Relaxed point defects in Ti6Al2O (Fm-3m)

Each is one defect in a periodic cell, named by the atoms that it adds and removes. Nearby atoms may have rearranged, and its site needn't be the most stable one. Unless it was free, the lattice is the bulk crystal's, which may come from another functional.

One Al vacancy (Al11O6Ti36, net moment 2.6 μB), relaxed in r2SCAN:
53
Lattice="8.1421 -4.071 4.071 8.1421 4.071 -4.071 -4.071 4.071 8.1421" pbc="T T T"
Al 10.186 2.07 -2.027
Ti 8.115 4.045 -1.945
O 0.033 0.043 0.036
Ti 10.258 0.008 0.005
Ti 4.095 1.948 -0.031
Ti 12.228 1.97 0.011
Ti 8.12 2.105 0.016
O 4.026 4.041 0.03
Ti 6.149 4.065 0.006
Ti 4.107 -0.037 1.962
Ti 12.221 0.009 1.966
Al 6.064 2.035 2.036
Al 10.175 2.036 2.035
Ti 8.12 4.055 1.966
Al 6.105 6.109 2.035
Al 10.177 -2.037 2.06
Ti 8.116 0.016 2.099
Ti 4.095 4.102 2.123
Ti 8.109 -1.952 4.037
O 4.041 0.029 4.042
Ti 10.091 0.038 4.033
O 0.033 4.035 4.028
Ti 1.967 -0.043 4.114
Ti 6.162 0.003 4.068
Ti -0.027 1.945 4.097
Ti 8.116 1.972 4.055
Ti 4.107 2.109 4.108
Ti 12.221 2.105 4.062
Ti 2.124 4.099 4.097
Ti 6.037 4.095 4.089
O 8.147 4.074 4.076
Ti 10.258 4.066 4.063
Ti 4.08 6.062 4.078
Ti 8.109 0.034 6.023
Ti 4.089 4.09 6.037
Al 6.132 -2.037 6.108
Al 2.044 2.027 6.072
Al 6.107 2.038 6.108
Al 10.177 2.011 6.108
Al 2.034 6.107 6.104
Ti 4.086 -0.011 6.172
Ti 0.009 4.064 6.151
Ti 8.144 4.072 6.189
Ti 4.073 1.953 8.141
Ti 0.018 2.105 8.123
Ti 8.128 2.099 8.149
Ti -1.947 4.045 8.114
Ti 1.966 4.053 8.119
O 4.076 4.066 8.14
Ti 10.11 4.062 8.133
Ti 6.039 0.009 8.151
Ti 4.057 -0.007 10.114
Al 2.036 2.034 10.175

Sc in place of one Ti atom (Al26O13ScTi77, charge -1), relaxed in r2SCAN:
117
Lattice="12.2131 0 -4.071 4.071 -12.2131 0 0 4.071 -12.2131" pbc="T T T"
Ti 12.213 -8.139 -14.324
Al 10.191 -6.1 -14.254
Ti 12.217 0.003 -14.321
Al 14.242 -6.101 -14.245
Ti 12.222 -4.068 -14.174
Al 10.184 -2.03 -14.249
Ti 8.151 -0.006 -14.175
Al 10.175 2.033 -14.245
Sc 6.175 -8.139 -12.213
Ti 10.103 -8.141 -12.213
O 12.215 -8.142 -12.211
Ti 14.326 -8.141 -12.207
Ti 8.2 -6.155 -12.212
Ti 4.052 -6.007 -12.214
Ti 12.22 -6.022 -12.211
Ti 6.035 -4.077 -12.215
O 8.151 -4.051 -12.214
Ti 10.271 -4.058 -12.214
Ti 14.169 -4.069 -12.212
Ti 4.078 -2.127 -12.214
Ti 12.219 -2.113 -12.211
Ti 8.155 -1.947 -12.213
Ti 1.963 0.006 -12.211
O 4.079 -0.02 -12.213
Ti 6.196 -0.01 -12.215
Ti 10.1 -0.001 -12.209
O 12.218 0.001 -12.208
Ti 8.141 1.949 -12.212
Ti 4.135 2.086 -12.213
Ti 12.215 2.116 -12.21
Ti 4.071 -4.066 -10.251
Ti 12.224 -4.065 -10.253
Ti 8.149 0.001 -10.25
Ti 8.204 -8.139 -10.223
Al 6.127 -6.088 -10.157
Al 10.188 -6.097 -10.171
Al 14.253 -6.106 -10.179
Al 2.044 -2.033 -10.176
Al 6.113 -2.039 -10.176
Al 10.188 -2.035 -10.177
Al 2.055 2.018 -10.158
Al 6.119 2.029 -10.17
Al 10.179 2.037 -10.178
Ti 4.048 -8.146 -10.084
Ti 12.215 -8.143 -10.098
Ti 8.159 -4.067 -10.099
Ti 4.087 -0.012 -10.098
Ti 12.222 0 -10.096
Ti 12.228 -10.098 -8.142
Ti 6.033 -8.143 -8.147
O 8.15 -8.141 -8.124
Ti 10.27 -8.14 -8.134
Ti 14.171 -8.139 -8.148
Ti 4.068 -6.186 -8.141
Ti 12.221 -6.182 -8.144
Ti 8.163 -6.022 -8.134
O 4.073 -4.07 -8.141
Ti 6.193 -4.072 -8.14
Ti 10.107 -4.066 -8.139
O 12.222 -4.067 -8.142
Ti 8.145 -2.121 -8.141
Ti 4.083 -1.955 -8.139
Ti 12.223 -1.953 -8.142
Ti 2.125 0 -8.141
Ti 6.035 -0.004 -8.138
O 8.148 -0.003 -8.141
Ti 10.26 0 -8.148
Ti 4.085 1.954 -8.135
Ti 4.079 -8.139 -6.19
Ti 12.226 -8.134 -6.187
Ti 8.151 -4.07 -6.187
Ti 4.083 0.002 -6.189
Ti 12.195 0.007 -6.197
Al 6.116 -10.177 -6.107
Al 10.189 -10.174 -6.108
Al 14.248 -10.175 -6.109
Al 6.111 -6.107 -6.111
Al 10.191 -6.105 -6.108
Al 14.254 -6.101 -6.108
Al 2.041 -2.033 -6.104
Al 6.117 -2.04 -6.108
Al 10.175 -2.035 -6.109
Ti 8.153 -8.143 -6.024
Ti 4.076 -4.077 -6.031
Ti 12.219 -4.071 -6.031
Ti 8.147 -0.003 -6.032
Ti 4.068 -10.256 -4.074
Ti 12.215 -10.251 -4.071
Ti 8.165 -10.094 -4.079
O 4.074 -8.141 -4.077
Ti 6.194 -8.141 -4.074
Ti 10.108 -8.135 -4.075
O 12.219 -8.132 -4.074
Ti 14.33 -8.134 -4.071
Ti 8.147 -6.189 -4.076
Ti 4.081 -6.025 -4.076
Ti 12.227 -6.015 -4.07
Ti 2.126 -4.071 -4.074
Ti 6.034 -4.078 -4.077
O 8.146 -4.075 -4.075
Ti 10.261 -4.075 -4.072
Ti 4.084 -2.119 -4.08
Ti 12.19 -2.13 -4.068
Ti 8.152 -1.96 -4.071
Ti 1.963 0.003 -4.067
O 4.081 0 -4.089
Ti 6.201 0.001 -4.081
Ti 10.081 0.002 -4.069
O 12.177 0.001 -4.07
Al 6.126 -10.156 -2.056
Ti 8.16 -8.13 -2.117
Ti 4.088 -4.078 -2.115
Al 2.059 -2.054 -2.054
Ti 4.071 -8.141 -1.965
Al 6.117 -6.112 -2.04
Al 6.116 -2.042 -2.043
Ti 4.132 -0.001 -1.989

One interstitial H atom (Al8HO4Ti24), relaxed in r2SCAN with the lattice free:
37
Lattice="0 0 -8.1454 8.1454 0 0 8.1454 -8.1454 -8.1454" pbc="T T T"
Ti 8.149 -6.182 -12.224
Ti 12.222 -6.033 -12.224
Ti 4.076 -4.074 -10.265
Al 6.114 -6.109 -10.189
Al 10.184 -6.109 -10.189
Ti 8.149 -4.074 -10.115
Ti 12.222 -6.164 -8.151
Ti 8.149 -6.032 -8.151
O 4.076 -4.074 -8.151
Ti 6.19 -4.074 -8.151
Ti 10.108 -4.074 -8.151
Ti 8.149 -2.115 -8.151
Ti 4.076 -1.983 -8.151
Ti 8.149 -4.074 -6.187
Ti 4.076 -0.001 -6.169
Al 6.114 -6.109 -6.114
Al 10.184 -6.109 -6.114
Al 2.039 -2.038 -6.114
Al 6.114 -2.038 -6.114
Ti 4.076 -4.074 -6.037
Ti 0.004 -0.001 -6.037
Ti 6.04 -4.074 -4.079
O 8.149 -4.074 -4.079
Ti 10.258 -4.074 -4.079
Ti 4.076 -2.115 -4.079
Ti 8.149 -1.965 -4.079
Ti 1.963 -0.001 -4.079
O 4.076 -0.001 -4.079
Ti 6.19 -0.001 -4.079
Ti 0.004 -0.001 -2.12
Al 2.039 -2.038 -2.043
Al 6.114 -2.038 -2.043
Ti 4.076 -0.001 -1.988
O 0.004 -0.001 -0.006
Ti 2.094 -0.001 -0.006
H 4.076 -0.001 -0.006
Ti 6.059 -0.001 -0.006

One O vacancy (Al26O12Ti78), relaxed in r2SCAN:
116
Lattice="12.2131 0 -4.071 4.071 -12.2131 0 0 4.071 -12.2131" pbc="T T T"
Ti 12.215 -8.142 -14.329
Al 14.25 -6.109 -14.252
Al 10.176 -2.037 -14.252
Ti 12.214 0.005 -14.334
Al 10.183 2.038 -14.253
Al 10.179 -6.111 -14.247
Ti 12.215 -4.078 -14.175
Ti 8.143 0 -14.175
Ti 6.151 -8.139 -12.215
Ti 10.102 -8.141 -12.209
O 12.221 -8.142 -12.216
Ti 14.336 -8.139 -12.215
Ti 8.135 -6.189 -12.21
Ti 4.075 -6.065 -12.211
Ti 12.221 -6.029 -12.213
Ti 6.023 -4.074 -12.21
O 8.14 -4.073 -12.212
Ti 10.26 -4.073 -12.214
Ti 14.171 -4.075 -12.215
Ti 4.068 -2.11 -12.214
Ti 12.211 -2.117 -12.219
Ti 8.15 -1.954 -12.214
Ti 1.951 0 -12.212
O 4.068 0.009 -12.213
Ti 6.189 0.007 -12.216
Ti 10.101 0.001 -12.217
O 12.214 0.004 -12.223
Ti 8.145 1.957 -12.216
Ti 4.073 2.126 -12.212
Ti 12.215 2.123 -12.216
Ti 8.142 -8.137 -10.255
Ti 4.072 -4.069 -10.258
Ti 12.217 -4.067 -10.254
Ti 8.146 0.007 -10.256
Al 6.105 -6.109 -10.179
Al 10.179 -6.106 -10.178
Al 14.25 -6.108 -10.172
Al 2.038 -2.037 -10.181
Al 6.106 -2.03 -10.179
Al 10.181 -2.037 -10.181
Al 2.03 2.043 -10.183
Al 6.111 2.036 -10.177
Al 10.18 2.036 -10.177
Ti 4.071 -8.142 -10.139
Ti 12.218 -8.147 -10.099
Ti 8.141 -4.074 -10.102
Ti 4.071 0.004 -10.105
Ti 12.212 -0.003 -10.109
Ti 2.114 0.004 -8.15
Ti 12.22 -10.101 -8.138
Ti 6.02 -8.141 -8.139
O 8.136 -8.14 -8.144
Ti 10.257 -8.145 -8.142
Ti 14.17 -8.147 -8.133
Ti 4.069 -6.19 -8.14
Ti 12.21 -6.191 -8.138
Ti 8.145 -6.025 -8.14
O 4.07 -4.072 -8.145
Ti 6.184 -4.069 -8.141
Ti 10.1 -4.073 -8.142
O 12.213 -4.07 -8.138
Ti 8.139 -2.117 -8.143
Ti 4.074 -1.951 -8.145
Ti 12.215 -1.952 -8.143
Ti 6.027 0.003 -8.142
O 8.148 -0.002 -8.14
Ti 10.264 -0.001 -8.144
Ti 4.063 1.959 -8.145
Ti 4.072 -8.139 -6.174
Ti 12.213 -8.146 -6.178
Ti 8.143 -4.068 -6.182
Ti 4.065 0.005 -6.184
Al 6.104 -10.178 -6.106
Al 10.173 -10.178 -6.106
Al 14.254 -10.185 -6.101
Al 6.103 -6.105 -6.103
Al 10.178 -6.112 -6.105
Al 14.246 -6.105 -6.103
Al 2.033 -2.034 -6.111
Al 6.104 -2.036 -6.106
Al 10.179 -2.033 -6.104
Ti 12.213 0 -6.145
Ti 8.138 -8.148 -6.028
Ti 4.067 -4.075 -6.029
Ti 12.212 -4.073 -6.025
Ti 8.142 -0.005 -6.028
Ti 4.068 -10.265 -4.067
Ti 12.211 -10.268 -4.071
Ti 8.139 -10.099 -4.067
O 12.216 -8.151 -4.07
O 4.07 -8.147 -4.061
Ti 6.183 -8.143 -4.067
Ti 10.095 -8.149 -4.067
Ti 14.333 -8.142 -4.072
Ti 8.134 -6.188 -4.069
Ti 4.073 -6.025 -4.065
Ti 12.216 -6.032 -4.069
Ti 2.113 -4.067 -4.068
Ti 6.023 -4.069 -4.069
O 8.144 -4.069 -4.071
Ti 10.261 -4.068 -4.073
Ti 4.063 -2.113 -4.07
Ti 12.208 -2.077 -4.072
Ti 8.148 -1.952 -4.073
Ti 1.948 -0.003 -4.069
O 4.063 0 -4.068
Ti 6.181 -0.001 -4.075
Ti 10.133 -0.003 -4.068
Ti 8.141 -8.142 -2.109
Ti 4.069 -4.064 -2.108
Al 6.101 -10.181 -2.03
Al 6.108 -6.105 -2.032
Al 2.034 -2.033 -2.031
Al 6.104 -2.031 -2.036
Ti 4.069 0 -1.954
Ti 4.07 -8.147 -1.95

One O vacancy (Al12O5Ti36), relaxed in HSE06:
53
Lattice="8.1421 -4.071 4.071 8.1421 4.071 -4.071 4.071 8.1421 4.071" pbc="T T T"
Ti 8.151 4.075 -1.973
Al 10.181 6.104 -2.044
Ti 14.172 0.002 -0.003
Ti 4.078 1.944 -0.008
Ti 12.212 1.945 -0.009
Ti 8.145 2.126 0.017
O 4.074 4.07 -0.001
Ti 6.192 4.063 0.003
Ti 10.094 4.076 -0.003
O 12.215 4.068 -0.004
Ti 14.335 4.068 0.003
Ti 8.13 6.012 -0.017
Ti 12.212 6.196 0.008
O 8.144 8.14 -0.003
Ti 10.263 8.135 0.005
Ti 12.224 10.11 -0.008
Ti 4.078 -0.008 1.943
Ti 12.213 -0.009 1.943
Ti 8.142 4.059 1.942
Ti 16.301 4.056 1.94
Ti 12.217 8.121 1.941
Al 6.112 2.035 2.038
Al 10.178 2.037 2.033
Al 14.249 2.029 2.034
Al 6.11 6.11 2.033
Al 10.182 6.103 2.033
Al 14.248 6.104 2.03
Al 10.181 10.178 2.031
Al 14.254 10.178 2.032
Ti 8.142 0.019 2.126
Ti 4.058 4.084 2.128
Ti 12.217 4.081 2.125
Ti 8.147 8.148 2.124
Ti 16.282 8.149 2.124
Ti 12.214 6.013 4.049
Ti 8.137 -1.971 4.074
Ti 10.097 0.004 4.062
Ti 8.148 1.943 4.06
Ti 12.229 2.127 4.083
Ti 6.024 4.071 4.064
O 8.144 4.071 4.07
Ti 10.265 4.063 4.07
Ti 14.167 4.076 4.066
Ti 8.147 6.195 4.075
Ti 16.283 6.196 4.075
Ti 6.19 8.136 4.071
Ti 10.1 8.146 4.065
O 12.216 8.141 4.069
Ti 14.331 8.135 4.073
Ti 12.21 4.065 6.041
Al 10.179 2.035 6.111
Al 10.178 6.103 6.106
Al 14.25 6.103 6.107
